Relaxed crystal structures

VWO5 (P4/n), relaxed in r2SCAN+U:
{"group": "P4/n", "origin": 2, "cell": {"a": 6.624, "c": 4.363}, "sites": [["W", "2b", 0.25, 0.75, 0.5], ["V", "2c", 0.25, 0.25, 0.8429], ["O", "2c", 0.25, 0.25, 0.209], ["O", "8g", 0.2887, 0.5349, 0.7351]]}

CsV2O5 (P4/n), relaxed in r2SCAN+U:
{"group": "P4/n", "origin": 2, "cell": {"a": 6.141, "c": 8.66}, "sites": [["Cs", "2c", 0.25, 0.25, 0.2116], ["V", "2b", 0.25, 0.75, 0.5], ["V", "2c", 0.25, 0.25, 0.6853], ["O", "2c", 0.25, 0.25, 0.8714], ["O", "8g", 0.3306, 0.5415, 0.6179]]}

LiV2O5 (P4/nmm), relaxed in r2SCAN+U:
{"group": "P4/nmm", "origin": 2, "cell": {"a": 6.402, "c": 5.183}, "sites": [["Li", "2a", 0.75, 0.25, 0], ["V", "2b", 0.75, 0.25, 0.5], ["V", "2c", 0.25, 0.25, 0.1942], ["O", "2c", 0.25, 0.25, 0.8869], ["O", "8i", 0.25, 0.545, 0.2889]]}
